Relaxed structures from a DFT study of the aqueous cleavage of the Ge-S bond of Ge(OH)3-SGeH3 (a cluster model of sulfur-passivated germanium) by H3PO4; 3 further explicit waters

They can include metastable forms and fragments. Learned potentials proposed many of the starting structures.

The reactants' complex (2 Ge, 15 H, 10 O, 1 P and 1 S atoms, singlet), relaxed in B3LYP-D4 in a continuum of water:
29
pbc="F F F"
O -0.077 0.092 1.709
Ge -1.456 -0.514 0.716
O -0.768 -0.991 -0.874
O -2.573 0.817 0.368
S -2.539 -2.14 1.714
Ge -0.999 -3.819 1.45
O 0.307 3.452 -2.807
P 0.167 2.336 -1.67
O -0.317 1.066 -2.5
O -0.884 2.721 -0.659
O 1.567 2.129 -1.144
O 2.114 0.224 0.375
O -0.307 2.731 1.992
O 1.742 -2.122 -0.795
H -0.185 1.067 1.926
H 0.089 -1.479 -0.822
H -2.063 1.563 -0.045
H 0.384 -3.247 1.786
H -1.474 -4.867 2.462
H -1.08 -4.314 0.001
H -0.542 3.78 -3.151
H -0.508 0.267 -1.924
H 1.278 0.149 0.964
H 1.903 1.013 -0.296
H 2.125 -0.637 -0.138
H 0.554 3.139 2.171
H -0.459 2.851 1.02
H 2.149 -2.387 -1.635
H 1.855 -2.878 -0.194

The products' complex (2 Ge, 15 H, 10 O, 1 P and 1 S atoms, singlet), relaxed in B3LYP-D4 in a continuum of water:
29
pbc="F F F"
O 0.975 0.489 -2.735
Ge 0.257 -0.76 -1.696
O -1.274 -1.151 -2.464
O 1.271 -2.173 -1.466
S -3.268 -1.55 0.128
Ge -3.473 0.721 0.194
O 0.156 0.607 2.297
P 0.64 0.952 0.853
O 2.111 0.843 0.641
O 0.044 2.378 0.63
O -0.149 -0.03 -0.101
O 1.095 -1.688 3.031
O 0.027 2.991 -1.876
O 2.73 -1.799 0.791
H 1.948 0.487 -2.706
H -1.971 -1.368 -1.805
H 1.849 -2.102 -0.657
H -4.982 0.956 0.04
H -2.69 1.334 -0.973
H -2.949 1.19 1.555
H 0.518 -0.283 2.65
H 2.707 -0.81 0.737
H 0.018 2.672 -0.351
H 1.608 -1.658 3.853
H 1.753 -1.866 2.316
H 0.36 2.161 -2.29
H -0.882 3.089 -2.202
H -2.097 -1.578 0.798
H 3.666 -2.052 0.807

An intermediate (2 Ge, 15 H, 10 O, 1 P and 1 S atoms, singlet), relaxed in B3LYP-D4 in a continuum of water:
29
pbc="F F F"
O 1.806 -0.319 3.135
Ge 0.914 0.097 1.55
O 2.184 -0.611 0.45
O -0.472 -0.972 2.047
S 0.859 2.295 1.937
Ge 0.019 3.298 0.089
O -0.173 0.342 -0.161
P -0.364 -0.236 -1.544
O -1.784 0.105 -2.089
O -0.167 -1.791 -1.552
O 0.598 0.342 -2.606
O -3.593 -1.199 -0.811
O -1.616 -2.711 0.393
O 2.881 0.864 -1.67
H -0.697 -2.274 -0.83
H 2.752 0.362 -0.82
H -1.205 -2.143 1.103
H -1.459 2.939 -0.105
H 0.167 4.787 0.461
H 0.871 2.965 -1.14
H 1.554 0.598 -2.267
H -2.55 -0.368 -1.592
H 2.62 0.195 3.244
H 2.913 -0.96 0.989
H -3.031 -1.82 -0.289
H -4.058 -0.657 -0.155
H -1.584 -3.629 0.702
H -0.305 -1.3 2.946
H 2.919 1.8 -1.414

An intermediate (2 Ge, 15 H, 10 O, 1 P and 1 S atoms, singlet), relaxed in B3LYP-D4 in a continuum of water:
29
pbc="F F F"
O 1.622 2.271 -1.416
Ge 1.659 1.08 -0.085
O 3.55 2.173 0.364
O 1.194 1.687 1.527
S 2.961 -0.704 -0.242
Ge 1.704 -2.105 -1.524
O -0.001 0.206 -0.465
P -1.23 0.664 -1.312
O -1.892 -0.624 -1.912
O -0.878 1.614 -2.402
O -2.267 1.278 -0.293
O -0.879 -1.569 1.593
O -1.456 1.015 2.179
O -2.798 -2.336 -0.197
H -1.976 1.325 2.937
H 3.448 3.12 0.168
H 0.264 1.457 1.755
H 0.56 -2.701 -0.699
H 1.211 -1.345 -2.76
H 2.743 -3.177 -1.895
H -3.678 -2.096 0.133
H -2.281 -1.291 -1.244
H 0.786 2.165 -1.928
H 3.818 2.133 1.298
H -0.266 -2.182 2.027
H -0.365 -1.131 0.883
H -2.013 1.21 0.683
H -1.36 0.038 2.268
H -2.18 -2.176 0.558

An intermediate (2 Ge, 15 H, 10 O, 1 P and 1 S atoms, singlet), relaxed in B3LYP-D4 in a continuum of water:
29
pbc="F F F"
O 0.947 0.838 -2.013
Ge -0.365 -0.403 -1.243
O 0.73 -1.797 -1.456
O -1.628 0.028 -2.419
S -1.899 -2.106 -0.31
Ge -3.372 -0.86 0.971
O -0.283 0.85 2.757
P 0.566 0.944 1.399
O 1.661 -0.094 1.396
O 0.949 2.383 1.246
O -0.509 0.55 0.283
O 3.203 0.359 -0.816
O 0.572 3.271 -1.259
O 0.384 -2.504 1.915
H 1.884 0.676 -1.646
H 1.588 -1.56 -1.844
H -1.316 0.705 -3.043
H -4.631 -1.732 1.017
H -3.574 0.444 0.202
H -2.702 -0.701 2.334
H -0.564 -0.053 2.985
H 0.94 -1.713 1.714
H 0.671 3.053 -0.292
H 2.768 0.109 0.04
H 3.659 -0.439 -1.124
H 0.744 1.821 -1.803
H -0.338 3.588 -1.364
H -1.013 -2.393 0.709
H 0.927 -3.267 1.662
